Relaxed structures from a DFT study of one CO2 molecule in amorphous Si4O5N2

They can include metastable forms, forms that only their symmetry keeps from distorting, and reference structures, such as a clean host or a free molecule. Many lattices were held, and may come from another functional. Learned potentials proposed many of the starting structures, and made any amorphous part.

A cell of the film with one added CO2 (1 C, 20 N, 52 O and 40 Si atoms), relaxed in r2SCAN+rVV10:
113
Lattice="11.6342 0.0814 0.1284 0.0726 10.8882 0.2181 0.1301 0.2292 11.4062" pbc="T T T"
O 5.015 1.844 0.304
N 9.291 4.682 0.336
Si 1.468 6.436 0.338
N 11.45 3.101 0.429
O 6.748 4.976 0.514
O 7.624 2.499 0.632
N 0.701 7.973 0.63
Si 6.544 1.295 0.73
N 9.666 7.394 0.67
O 4.358 5.192 1.321
Si 9.152 8.891 1.364
Si 9.541 5.857 1.534
N 1.898 5.847 1.917
O 6.895 0.557 2.133
Si 10.951 3.348 2.1
Si 0.25 8.67 2.134
O 10.437 9.51 2.146
N 10.925 5.087 2.323
Si 3.522 6.103 2.345
O 4.098 7.679 2.32
O 7.855 8.623 2.279
O 1.307 9.873 2.467
O 8.328 6.031 2.587
O 9.472 2.973 2.748
O 0.37 2.365 2.85
Si 0.561 5.803 3.013
Si 7.822 7.384 3.323
O 3.137 0.481 3.439
N 11.609 7.472 3.443
O 5.425 2.155 3.459
Si 6.714 1.083 3.671
O 6.326 7.243 3.842
O 3.919 6.011 3.933
Si 4.724 7.471 3.86
Si 1.859 10.489 3.852
Si 4.403 1.138 4.239
O 8.074 1.634 4.349
Si 9.04 2.98 4.337
O 0.895 5.029 4.41
O 8.947 7.746 4.415
Si 0.304 2.042 4.471
N 0.536 0.34 4.679
Si 10.5 7.512 4.786
O 4.413 8.72 4.817
O 1.906 9.187 4.846
N 5.779 10.953 4.862
O 7.989 4.089 4.952
O 1.616 2.744 5.117
N 10.61 3.154 5.176
O 10.862 8.916 5.493
O 3.904 1.731 5.632
Si 11.432 4.686 5.719
O 10.581 6.11 5.667
Si 0.582 9.639 5.699
O 3.73 4.31 5.822
Si 5.234 9.687 5.836
Si 2.931 2.927 6.013
O 7.654 6.389 6.169
O 5.134 6.638 6.153
Si 7.626 4.785 6.385
O 8.79 10.59 6.442
O 6.456 8.844 6.508
Si 4.624 5.234 6.782
Si 6.491 7.265 6.838
C 8.927 9.576 7.002
O 4.219 10.206 7.042
O 0.489 4.335 7.082
O 0.895 9.092 7.178
N 6.124 4.454 7.294
O 8.916 4.469 7.288
O 2.552 2.795 7.566
O 9.067 8.557 7.561
O 3.658 5.785 7.963
O 9.65 2.298 8.346
Si 1.358 3.603 8.296
O 6.53 7.031 8.441
O 11.267 10.989 8.45
Si 3.764 10.11 8.607
Si 9.175 3.793 8.706
Si 0.561 9.605 8.662
Si 10.071 0.92 9.046
O 5.593 2.445 9.018
Si 6.114 3.984 8.993
O 0.674 2.471 9.22
N 2.101 9.989 9.232
O 8.786 10.965 9.224
N 4.557 8.752 9.26
O 2.054 4.549 9.434
O 10.468 4.464 9.421
Si 3.393 5.477 9.529
N 3.919 0.506 9.596
N 7.743 4.019 9.638
Si 6.077 8.052 9.616
O 11.292 8.675 9.735
O 7.336 9.001 9.816
N 4.958 4.872 10.023
Si 5.234 1.374 10.183
Si 7.891 10.372 10.413
O 10.639 1.118 10.566
N 2.917 6.778 10.634
N 6.634 0.521 10.735
Si 0.36 1.903 10.718
Si 2.66 10.719 10.7
Si 3.96 8.176 10.789
N 0.211 6.063 10.881
Si 10.93 4.71 10.953
N 5.501 7.408 11.107
Si 11.205 7.766 11.093
O 1.564 0.882 11.191
Si 7.957 4.177 11.349
Si 5.447 5.73 11.462
O 3.293 9.459 11.583
O 8.905 10.154 11.632

A cell of the film with one added CO2 (1 C, 20 N, 52 O and 40 Si atoms), relaxed in r2SCAN+rVV10:
113
Lattice="11.6342 0.0814 0.1284 0.0726 10.8882 0.2181 0.1301 0.2292 11.4062" pbc="T T T"
O 5.018 1.809 0.317
N 9.384 4.594 0.347
Si 1.546 6.374 0.335
N 11.523 3.059 0.436
O 6.887 5.121 0.411
N 9.702 7.28 0.523
N 0.758 7.899 0.608
Si 6.566 1.33 0.747
O 7.565 2.597 0.698
Si 9.155 8.755 1.187
O 4.489 5.237 1.317
Si 9.613 5.808 1.501
O 10.015 0.923 1.58
N 1.989 5.821 1.924
O 10.438 9.299 2.011
Si 10.976 3.341 2.102
O 7.874 8.548 2.136
Si 0.292 8.598 2.096
O 6.97 0.622 2.162
N 11.018 5.09 2.29
Si 3.613 6.113 2.345
O 4.152 7.702 2.334
O 1.22 9.901 2.448
C 9.819 0.441 2.627
O 8.4 6.01 2.55
O 9.481 3.108 2.817
O 0.357 2.351 2.894
Si 0.637 5.795 3.016
Si 7.883 7.374 3.261
O 3.129 0.452 3.369
O 5.364 2.175 3.388
N 11.688 7.462 3.458
Si 6.695 1.185 3.682
O 6.402 7.265 3.829
Si 1.843 10.483 3.825
O 4.01 6.016 3.932
Si 4.795 7.488 3.869
O 9.686 10.928 3.921
Si 4.375 1.13 4.173
O 9.018 7.758 4.328
O 7.957 1.855 4.437
Si 9.052 3.111 4.391
O 0.948 5.036 4.422
Si 0.324 2.052 4.52
N 0.598 0.345 4.723
Si 10.548 7.525 4.785
O 4.471 8.734 4.828
O 1.908 9.161 4.785
N 5.786 10.996 4.828
O 8.074 4.287 4.971
O 1.634 2.781 5.139
N 10.639 3.184 5.225
O 3.884 1.715 5.57
O 10.88 8.899 5.569
Si 11.491 4.707 5.742
O 10.631 6.125 5.67
Si 0.624 9.616 5.706
O 3.832 4.302 5.817
Si 5.277 9.735 5.83
Si 2.98 2.945 5.996
O 5.231 6.655 6.129
O 7.778 6.521 6.251
Si 7.723 4.91 6.43
O 6.511 8.923 6.517
Si 4.715 5.252 6.768
Si 6.543 7.348 6.841
O 4.253 10.248 7.029
O 0.567 4.367 7.1
O 1.034 9.052 7.159
N 6.222 4.501 7.299
O 9.007 4.549 7.318
O 2.629 2.804 7.552
O 3.742 5.795 7.947
O 9.752 2.311 8.224
Si 1.444 3.61 8.297
O 11.303 10.931 8.343
O 6.55 7.07 8.437
Si 0.622 9.582 8.619
Si 3.787 10.134 8.587
Si 9.259 3.774 8.685
Si 10.131 0.912 8.92
O 5.613 2.479 9.019
Si 6.193 3.999 8.987
O 8.808 11.02 9.104
O 0.768 2.472 9.216
N 4.539 8.749 9.223
N 2.13 10.035 9.219
O 10.545 4.417 9.425
O 2.166 4.535 9.432
Si 3.486 5.481 9.516
N 3.979 0.503 9.597
N 7.825 3.969 9.626
Si 6.081 8.113 9.581
O 11.375 8.62 9.682
O 7.304 9.116 9.676
N 5.057 4.909 10.019
Si 5.282 1.39 10.179
Si 7.938 10.433 10.311
O 10.7 1.105 10.435
N 2.99 6.76 10.633
N 6.73 0.592 10.726
Si 0.402 1.879 10.693
Si 2.703 10.731 10.691
N 0.312 5.996 10.847
Si 3.983 8.189 10.771
Si 11.018 4.654 10.952
Si 11.291 7.691 11.03
N 5.549 7.484 11.091
O 1.599 0.867 11.197
Si 8.017 4.2 11.329
Si 5.541 5.804 11.437
O 8.969 10.064 11.482
O 3.311 9.461 11.574

A cell of the film with one added CO2 (1 C, 20 N, 52 O and 40 Si atoms), relaxed in r2SCAN+rVV10:
113
Lattice="11.6342 0.0814 0.1284 0.0726 10.8882 0.2181 0.1301 0.2292 11.4062" pbc="T T T"
O 5.031 1.776 0.208
N 9.24 4.708 0.318
N 11.43 3.169 0.414
Si 1.436 6.427 0.365
O 6.674 4.895 0.539
O 7.64 2.462 0.586
Si 6.559 1.256 0.658
N 9.644 7.432 0.716
N 0.705 7.962 0.731
O 4.291 5.13 1.31
O 0.137 0.702 1.435
Si 9.168 8.933 1.423
Si 9.47 5.881 1.517
C 1.257 1.048 1.563
O 2.365 1.394 1.636
N 1.831 5.774 1.932
O 6.861 0.557 2.095
Si 10.898 3.41 2.106
O 10.468 9.475 2.244
N 10.836 5.134 2.334
Si 3.456 6.038 2.333
O 4.009 7.626 2.251
Si 0.279 8.62 2.258
O 7.837 8.671 2.298
O 8.192 6.022 2.49
O 1.462 9.653 2.743
O 9.449 2.963 2.767
O 0.358 2.617 2.98
Si 0.504 5.773 3.047
Si 7.748 7.369 3.263
O 5.405 2.126 3.51
N 11.604 7.436 3.542
Si 6.71 1.062 3.641
O 3.157 0.346 3.822
O 6.255 7.23 3.774
Si 4.662 7.462 3.781
O 3.875 6.001 3.916
Si 1.884 10.361 4.147
O 8.088 1.568 4.343
Si 4.454 1.134 4.41
Si 9.016 2.946 4.357
O 0.821 4.984 4.438
O 8.88 7.62 4.358
Si 0.276 2.067 4.541
N 0.445 0.33 4.725
O 4.389 8.724 4.73
Si 10.413 7.502 4.802
O 7.924 4.028 4.946
N 5.842 10.936 4.889
O 1.637 2.657 5.195
O 1.778 9.142 5.213
N 10.554 3.142 5.255
O 10.62 8.983 5.419
O 10.524 6.132 5.726
O 4.028 1.821 5.787
O 3.635 4.37 5.848
Si 11.357 4.706 5.754
Si 0.318 9.641 5.798
Si 5.287 9.62 5.761
Si 2.934 2.939 6.089
O 7.606 6.351 6.119
O 5.086 6.676 6.174
Si 7.557 4.754 6.363
O 6.518 8.806 6.437
Si 4.56 5.276 6.794
Si 6.483 7.245 6.821
O 4.262 10.119 6.951
O 0.464 4.392 7.082
N 6.055 4.469 7.283
O 8.848 4.473 7.272
O 0.399 8.986 7.265
O 2.528 2.841 7.638
O 3.607 5.834 7.985
O 11.306 0.258 8.347
O 9.498 2.29 8.323
Si 1.309 3.671 8.299
O 6.587 7.022 8.424
Si 3.822 10.007 8.5
Si 9.101 3.808 8.695
Si 0.508 9.643 8.706
Si 10.016 0.945 9.026
O 5.599 2.427 8.959
Si 6.061 3.982 8.977
N 2.15 9.875 9.048
O 0.488 2.608 9.163
N 4.609 8.692 9.239
O 8.855 10.815 9.156
N 3.976 0.441 9.443
O 10.373 4.52 9.403
O 1.997 4.59 9.46
Si 3.349 5.494 9.543
N 7.68 4.047 9.63
Si 6.118 7.995 9.638
O 11.265 8.829 9.9
O 7.411 8.89 9.905
N 4.904 4.852 10.014
Si 5.272 1.311 10.085
Si 7.963 10.307 10.396
Si 2.672 10.702 10.479
O 10.463 1.258 10.564
Si 0.234 1.966 10.633
N 6.689 0.483 10.651
O 1.498 0.889 10.728
N 2.891 6.785 10.663
Si 3.958 8.168 10.774
Si 10.88 4.767 10.927
N 0.166 6.119 10.878
N 5.485 7.365 11.118
Si 11.194 7.826 11.18
Si 7.921 4.163 11.337
Si 5.397 5.684 11.468
O 3.252 9.496 11.476
O 8.947 10.188 11.667

A cell of the film with one added CO2 (1 C, 20 N, 52 O and 40 Si atoms), relaxed in r2SCAN+rVV10:
113
Lattice="11.4349 -0.0912 0.0639 -0.0918 11.4043 0.1485 0.0654 0.1486 11.1513" pbc="T T T"
O 7.433 5.513 0.291
Si 4.656 2.616 0.392
Si 1.967 7.767 0.434
Si 1.451 10.506 0.422
O 6.216 3.078 0.593
O 0.438 7.312 0.607
Si 7.661 2.349 0.739
N 3.495 3.812 0.918
O 9.154 7.465 0.865
N 2.961 6.52 1.046
N 7.174 0.728 1.088
O 10.998 2.253 1.106
N 2.415 9.3 1.133
O 7.656 9.538 1.22
N 9.717 11.219 1.163
N 4.293 1.182 1.29
O 10.19 5.152 1.261
N 5.607 7.311 1.343
O 0.939 0.051 1.412
Si 10.523 6.753 1.373
Si 5.675 0.287 1.809
Si 11.013 0.773 1.802
Si 8.18 10.946 1.83
Si 6.454 8.71 1.935
O 8.459 3.067 1.96
N 5.265 9.98 2.022
Si 4.177 6.837 2.232
Si 9.247 4.408 2.363
Si 3.611 9.632 2.399
Si 3.274 4.063 2.651
Si 3.365 1.222 2.771
O 8.099 5.448 2.869
O 1.809 1.59 3.032
O 1.696 4.381 3.009
O 10.831 7.102 2.952
O 3.724 8.149 3.119
N 4.312 5.377 3.168
O 7.297 8.117 3.231
O 3.196 10.982 3.252
O 5.763 0.79 3.392
O 10.812 0.915 3.403
O 3.857 2.713 3.377
O 10.358 4.046 3.487
O 7.984 11.052 3.506
Si 7.749 6.693 3.841
Si 0.423 4.25 4.027
Si 0.703 1.442 4.185
Si 7.052 0.512 4.357
Si 10.767 6.867 4.533
Si 5.202 5.242 4.641
O 7.756 1.957 4.737
O 6.441 6.292 4.732
O 0.576 2.885 4.904
O 5.891 3.799 4.94
N 9.1 6.673 4.91
N 0.336 5.614 5.051
O 1.126 0.349 5.259
O -0.03 8.175 5.328
Si 7.171 3.145 5.686
O 4.184 5.594 5.852
N 6.271 11.316 6.003
O 8.218 4.324 6.099
Si 8.72 5.841 6.336
Si 0.443 5.589 6.746
Si 0.415 8.384 6.885
O 1.378 9.654 6.901
Si 0.79 11.156 6.865
O 6.708 2.403 7.059
Si 5.848 1.026 7.176
O 10.242 5.764 7.171
O 8.315 10.001 7.229
Si 6.729 10.204 7.276
O 10.642 11.06 7.279
O 4.338 1.548 7.542
Si 4.445 5.622 7.45
N 8.224 6.927 7.514
N 1.114 6.951 7.522
O 0.96 4.323 7.567
O 6.129 8.717 7.569
O 1.604 0.589 7.842
O 5.947 6.01 7.814
N 10.474 8.492 7.934
O 4.06 4.152 7.982
Si 9.688 9.996 8.039
O 3.629 6.841 8.115
Si 6.774 7.348 8.252
O 3.676 10.07 8.258
Si 9.722 7.002 8.356
O 6.239 11.304 8.425
Si 3.834 2.685 8.613
Si 2.203 6.852 8.859
N 2.202 2.644 9.202
Si 1.27 4.059 9.171
Si 1.427 1.133 9.341
C 4.203 9.778 9.256
O 9.373 10.395 9.598
N 2.155 5.387 9.821
N 9.818 6.358 9.818
O 4.715 2.496 9.948
N 7.05 7.488 9.941
O 2.191 8.059 9.941
N 11.211 1.056 9.978
O 11.273 3.719 9.953
O 2.34 0.172 10.306
O 4.733 9.471 10.251
O 4.863 5.723 10.525
O 8.889 2.53 10.696
Si 10.534 2.494 10.697
Si 8.534 6.772 10.737
Si 10.388 10.977 10.713
O 0.204 10.024 10.806
Si 3.35 5.376 11.105
Si 6.148 6.552 11.094

A cell of the film with one added CO2 (1 C, 20 N, 52 O and 40 Si atoms), relaxed in r2SCAN+rVV10:
113
Lattice="11.4349 -0.0912 0.0639 -0.0918 11.4043 0.1485 0.0654 0.1486 11.1513" pbc="T T T"
O 7.432 5.535 0.29
Si 4.663 2.613 0.372
Si 1.977 7.762 0.4
Si 1.481 10.499 0.456
O 6.229 3.063 0.578
O 0.444 7.311 0.58
Si 7.67 2.341 0.788
O 9.169 7.469 0.847
N 3.495 3.806 0.895
N 2.957 6.51 1.025
N 7.188 0.721 1.109
N 2.456 9.277 1.111
O 11.043 2.191 1.218
O 7.655 9.534 1.189
N 9.737 11.179 1.205
N 4.304 1.188 1.286
O 10.188 5.148 1.252
N 5.59 7.323 1.302
Si 10.534 6.75 1.356
O 0.843 11.343 1.66
Si 5.676 0.285 1.803
Si 8.185 10.924 1.837
Si 11.033 0.697 1.891
Si 6.447 8.711 1.899
O 8.44 3.083 2.008
N 5.265 9.981 1.978
Si 4.171 6.838 2.204
Si 9.246 4.423 2.369
Si 3.622 9.623 2.386
Si 3.268 4.063 2.627
Si 3.37 1.219 2.764
O 8.1 5.473 2.851
O 10.85 7.093 2.937
O 1.693 4.381 3
O 1.812 1.567 3.054
N 4.309 5.381 3.129
O 3.741 8.144 3.111
O 7.278 8.129 3.203
O 3.211 10.974 3.239
O 5.756 0.769 3.392
O 3.85 2.717 3.358
O 10.84 0.834 3.496
O 10.356 4.058 3.491
O 7.977 11.016 3.512
Si 7.741 6.715 3.817
Si 0.424 4.252 4.026
Si 0.734 1.431 4.239
Si 7.048 0.489 4.354
Si 10.769 6.873 4.521
Si 5.203 5.246 4.592
O 7.762 1.937 4.706
O 6.434 6.305 4.707
O 5.896 3.795 4.819
O 0.582 2.894 4.908
N 9.092 6.707 4.883
N 0.325 5.613 5.057
O -0.026 8.182 5.314
O 1.219 0.403 5.354
Si 7.149 3.148 5.602
O 4.184 5.557 5.81
O 8.164 4.361 6.025
N 6.254 11.309 5.997
Si 8.677 5.875 6.297
Si 0.396 5.578 6.755
Si 0.406 8.38 6.877
O 1.41 9.626 6.907
Si 0.835 11.139 6.922
O 6.631 2.422 6.967
Si 5.796 1.033 7.136
O 10.19 5.769 7.147
O 8.295 10.062 7.291
Si 6.7 10.23 7.307
O 10.677 11.065 7.29
Si 4.429 5.62 7.409
O 4.287 1.552 7.507
N 1.069 6.939 7.529
N 8.192 6.965 7.479
O 0.872 4.315 7.606
O 6.093 8.747 7.571
O 5.919 6.045 7.772
N 10.454 8.509 7.908
O 1.662 0.455 7.968
O 9.393 2.719 8.048
O 4.054 4.155 7.959
O 3.592 6.834 8.044
Si 9.695 10.024 8.053
Si 6.742 7.373 8.23
Si 9.69 7.024 8.325
O 6.163 11.338 8.42
C 8.552 3.392 8.51
Si 3.821 2.692 8.592
Si 2.197 6.852 8.836
O 7.714 4.081 8.937
N 2.191 2.646 9.175
Si 1.253 4.058 9.194
Si 1.461 1.127 9.407
O 9.41 10.407 9.622
N 2.16 5.389 9.802
N 9.799 6.37 9.784
O 4.71 2.503 9.925
N 7.032 7.501 9.921
O 2.22 8.06 9.915
N 11.253 1.052 10.05
O 11.32 3.718 10.091
O 2.38 0.246 10.43
O 4.863 5.716 10.5
Si 8.529 6.786 10.721
Si 10.422 10.969 10.747
O 8.954 2.486 10.806
Si 10.6 2.465 10.808
O 0.253 10.027 10.801
Si 3.351 5.372 11.083
Si 6.144 6.549 11.068

A cell of the film with one added CO2 (1 C, 20 N, 52 O and 40 Si atoms), relaxed in r2SCAN+rVV10:
113
Lattice="11.4349 -0.0912 0.0639 -0.0918 11.4043 0.1485 0.0654 0.1486 11.1513" pbc="T T T"
O 7.436 5.502 0.287
Si 4.662 2.615 0.396
Si 1.979 7.774 0.415
Si 1.472 10.517 0.39
O 6.222 3.075 0.603
O 0.446 7.327 0.602
Si 7.67 2.351 0.747
N 3.495 3.808 0.916
O 9.16 7.461 0.861
N 2.963 6.517 1.03
N 7.193 0.73 1.106
O 11.01 2.262 1.097
N 2.439 9.311 1.097
O 7.676 9.539 1.228
N 9.733 11.219 1.175
N 4.305 1.179 1.294
O 10.207 5.158 1.267
N 5.611 7.311 1.318
O 0.967 0.07 1.385
Si 10.534 6.761 1.372
Si 5.688 0.284 1.808
Si 11.036 0.78 1.79
Si 8.197 10.945 1.847
Si 6.463 8.706 1.92
O 8.472 3.072 1.962
N 5.273 9.977 1.976
Si 4.183 6.83 2.21
Si 9.259 4.412 2.364
Si 3.621 9.631 2.37
Si 3.28 4.059 2.648
Si 3.383 1.213 2.778
O 8.106 5.452 2.863
O 1.704 4.373 3.014
O 10.837 7.115 2.953
O 1.829 1.568 3.058
O 3.728 8.146 3.069
N 4.321 5.376 3.155
O 7.286 8.109 3.225
O 3.214 10.968 3.25
O 5.763 0.756 3.402
O 10.822 0.924 3.388
O 3.868 2.711 3.372
O 10.365 4.049 3.493
O 7.991 11.037 3.522
Si 7.748 6.69 3.84
Si 0.431 4.249 4.032
Si 0.701 1.437 4.189
Si 7.054 0.492 4.376
Si 10.768 6.871 4.533
Si 5.208 5.232 4.631
O 7.757 1.939 4.741
O 6.445 6.285 4.735
O 0.581 2.882 4.908
O 5.905 3.79 4.915
N 9.099 6.671 4.907
N 0.342 5.62 5.05
O 1.079 0.323 5.26
O 11.389 8.089 5.405
Si 7.172 3.133 5.681
O 3.705 8.6 5.703
O 4.184 5.555 5.842
N 6.271 11.308 6.026
O 8.224 4.312 6.088
Si 8.716 5.831 6.329
C 3.769 9.401 6.548
Si 0.443 5.594 6.745
Si 0.372 8.38 6.905
Si 0.732 11.178 6.883
O 1.308 9.67 6.957
O 6.702 2.405 7.058
Si 5.842 1.027 7.198
O 10.239 5.76 7.167
O 8.292 9.987 7.267
Si 6.71 10.21 7.326
O 10.594 11.073 7.312
Si 4.436 5.611 7.439
O 3.844 10.213 7.386
O 4.334 1.563 7.548
N 8.211 6.906 7.512
N 1.099 6.96 7.53
O 0.964 4.328 7.561
O 6.122 8.709 7.585
O 1.577 0.633 7.818
O 5.935 6.005 7.811
O 4.048 4.155 7.994
N 10.44 8.485 7.953
O 3.616 6.835 8.09
Si 9.661 9.99 8.074
Si 6.765 7.338 8.251
Si 9.703 6.983 8.358
O 6.236 11.321 8.459
Si 3.832 2.688 8.623
Si 2.203 6.856 8.857
N 2.2 2.653 9.213
Si 1.267 4.065 9.167
Si 1.423 1.145 9.333
O 9.358 10.389 9.632
N 2.151 5.392 9.818
N 9.811 6.336 9.818
O 11.266 3.723 9.94
N 7.045 7.485 9.94
O 2.214 8.069 9.928
N 11.207 1.058 9.976
O 4.72 2.504 9.953
O 2.347 0.176 10.267
O 4.865 5.708 10.518
O 8.89 2.533 10.698
Si 10.535 2.498 10.692
Si 8.536 6.764 10.739
Si 10.393 10.979 10.723
O 0.213 10.029 10.798
Si 3.348 5.37 11.098
Si 6.151 6.535 11.084

A cell of the film with one added CO2 (1 C, 20 N, 52 O and 40 Si atoms), relaxed in r2SCAN+rVV10:
113
Lattice="11.4349 -0.0912 0.0639 -0.0918 11.4043 0.1485 0.0654 0.1486 11.1513" pbc="T T T"
O 7.431 5.522 0.286
Si 4.667 2.621 0.373
Si 1.983 7.779 0.407
Si 1.486 10.518 0.428
O 6.229 3.08 0.579
O 0.45 7.33 0.6
Si 7.676 2.366 0.763
O 9.167 7.467 0.849
N 3.503 3.816 0.899
N 2.967 6.529 1.031
N 7.201 0.741 1.105
O 11.037 2.248 1.148
N 2.459 9.305 1.108
O 7.679 9.549 1.217
N 9.742 11.216 1.194
N 4.314 1.193 1.285
O 10.208 5.157 1.269
N 5.608 7.332 1.317
O 0.957 0.026 1.443
Si 10.537 6.762 1.369
Si 5.694 0.298 1.804
Si 11.042 0.761 1.837
Si 8.199 10.951 1.847
Si 6.471 8.718 1.918
O 8.46 3.08 1.994
N 5.284 9.99 1.985
Si 4.182 6.851 2.211
Si 9.262 4.42 2.375
Si 3.635 9.639 2.383
Si 3.279 4.074 2.628
Si 3.388 1.227 2.767
O 8.111 5.466 2.858
O 1.831 1.569 3.049
O 1.703 4.4 2.981
O 10.831 7.116 2.951
N 4.314 5.394 3.138
O 3.747 8.161 3.11
O 7.305 8.122 3.218
O 3.226 10.983 3.244
O 5.769 0.783 3.396
O 10.836 0.914 3.437
O 3.861 2.728 3.359
O 10.371 4.054 3.501
O 7.988 11.039 3.523
Si 7.755 6.702 3.836
Si 0.446 4.266 4.02
Si 0.731 1.45 4.209
Si 7.048 0.488 4.374
Si 10.771 6.875 4.535
Si 5.208 5.252 4.6
O 6.44 6.306 4.719
O 7.759 1.927 4.771
O 5.904 3.802 4.815
O 0.64 2.909 4.891
N 9.102 6.662 4.909
N 0.351 5.628 5.048
O 1.126 0.363 5.302
O 11.399 8.098 5.396
Si 7.113 3.14 5.649
O 4.2 5.559 5.827
N 6.25 11.288 6.009
O 8.154 4.316 6.103
Si 8.702 5.821 6.328
Si 0.44 5.589 6.745
Si 0.402 8.382 6.895
O 1.388 9.644 6.936
Si 0.777 11.141 6.894
O 6.535 2.424 6.989
O 10.31 2.561 7.097
Si 5.758 0.997 7.157
O 10.228 5.738 7.161
O 8.252 9.981 7.326
Si 6.659 10.178 7.311
O 10.62 11.011 7.284
Si 4.439 5.595 7.428
O 4.243 1.508 7.534
N 8.205 6.908 7.504
N 1.095 6.954 7.528
C 9.497 1.925 7.642
O 0.992 4.346 7.574
O 6.071 8.678 7.551
O 5.938 5.977 7.82
O 1.578 0.553 7.889
N 10.449 8.471 7.929
O 4.041 4.13 7.96
O 3.616 6.82 8.065
Si 9.657 9.965 8.077
O 8.676 1.3 8.186
Si 6.749 7.331 8.238
Si 9.705 6.976 8.343
O 6.078 11.263 8.42
Si 3.811 2.672 8.605
Si 2.213 6.859 8.844
N 2.189 2.65 9.208
Si 1.274 4.072 9.175
Si 1.426 1.142 9.371
O 9.402 10.346 9.649
N 2.161 5.4 9.818
N 9.805 6.332 9.806
O 4.717 2.502 9.928
N 7.042 7.497 9.926
O 2.225 8.07 9.921
N 11.208 1.064 10.006
O 11.286 3.726 9.978
O 2.36 0.217 10.34
O 4.867 5.728 10.512
Si 10.563 2.507 10.748
O 8.922 2.568 10.744
Si 8.535 6.774 10.728
Si 10.408 10.971 10.743
O 0.242 10.036 10.811
Si 3.355 5.384 11.094
Si 6.15 6.557 11.079

A cell of the film with one added CO2 (1 C, 20 N, 52 O and 40 Si atoms), relaxed in r2SCAN+rVV10:
113
Lattice="11.4349 -0.0912 0.0639 -0.0918 11.4043 0.1485 0.0654 0.1486 11.1513" pbc="T T T"
Si 4.692 2.611 0.344
O 7.452 5.586 0.271
Si 2.037 7.808 0.418
Si 1.556 10.549 0.395
O 6.258 3.071 0.527
O 0.498 7.373 0.605
Si 7.72 2.394 0.755
O 9.204 7.514 0.833
N 3.544 3.824 0.88
N 3.002 6.54 1.045
O 11.071 2.287 1.102
N 2.523 9.342 1.11
N 7.268 0.778 1.17
O 10.25 5.199 1.242
O 7.712 9.573 1.236
N 9.8 11.226 1.173
N 4.349 1.194 1.286
N 5.638 7.382 1.317
O 1.035 0.1 1.385
Si 10.573 6.804 1.353
Si 5.741 0.324 1.838
Si 11.097 0.801 1.784
Si 8.269 10.968 1.852
O 8.492 3.128 1.978
Si 6.512 8.747 1.963
N 5.343 10.015 2.131
Si 4.224 6.865 2.22
Si 9.312 4.457 2.349
Si 3.679 9.66 2.422
Si 3.331 4.085 2.618
Si 3.406 1.246 2.761
O 8.158 5.499 2.831
O 10.854 7.144 2.943
O 1.757 4.404 2.996
O 1.857 1.606 3.062
N 4.384 5.391 3.132
O 3.762 8.164 3.123
O 7.35 8.127 3.246
O 3.247 11.013 3.268
O 5.849 0.883 3.388
O 10.856 0.949 3.378
O 3.904 2.739 3.351
O 10.422 4.094 3.473
O 8.08 11.034 3.519
Si 7.803 6.7 3.844
Si 0.487 4.282 4.019
Si 0.726 1.467 4.19
Si 7.142 0.517 4.317
Si 10.812 6.886 4.524
Si 5.268 5.219 4.608
O 6.501 6.273 4.729
O 7.863 1.931 4.751
O 0.616 2.916 4.901
O 5.963 3.774 4.885
N 9.151 6.638 4.912
N 0.402 5.649 5.042
O 1.076 0.35 5.264
O 0.001 8.205 5.318
Si 7.197 3.088 5.682
O 4.238 5.547 5.814
N 6.286 11.251 5.866
O 8.238 4.26 6.137
Si 8.755 5.781 6.323
Si 0.486 5.62 6.74
Si 0.397 8.413 6.891
Si 0.716 11.179 6.875
Si 5.675 0.937 6.984
O 6.62 2.276 6.979
O 1.353 9.693 6.962
Si 6.577 10.083 7.135
O 10.276 5.738 7.161
O 10.559 11.053 7.265
O 4.222 1.583 7.407
Si 4.461 5.595 7.417
O 6.091 8.551 7.354
O 8.158 10.051 7.432
N 8.232 6.859 7.49
N 1.108 6.994 7.541
O 1.024 4.359 7.551
O 1.542 0.635 7.824
O 5.964 5.923 7.832
N 10.409 8.496 7.871
O 4.053 4.148 7.974
O 3.64 6.83 8.037
Si 9.623 9.993 8.065
O 5.684 11.044 8.132
Si 6.773 7.29 8.192
Si 9.723 6.985 8.324
Si 3.828 2.674 8.57
Si 2.249 6.887 8.842
N 2.216 2.667 9.197
Si 1.31 4.093 9.158
Si 1.441 1.163 9.333
O 7.446 0.742 9.55
O 9.451 10.336 9.654
N 2.191 5.423 9.811
N 9.841 6.383 9.801
O 4.73 2.445 9.897
O 11.311 3.75 9.934
N 7.055 7.54 9.879
O 2.288 8.088 9.929
N 11.235 1.078 9.986
C 6.537 11.434 10.141
O 2.4 0.215 10.258
O 4.892 5.774 10.508
O 5.734 10.751 10.647
Si 10.586 2.531 10.701
O 8.955 2.614 10.733
Si 8.563 6.826 10.711
Si 10.463 10.98 10.726
O 0.301 10.053 10.805
Si 3.386 5.405 11.089
Si 6.171 6.619 11.061
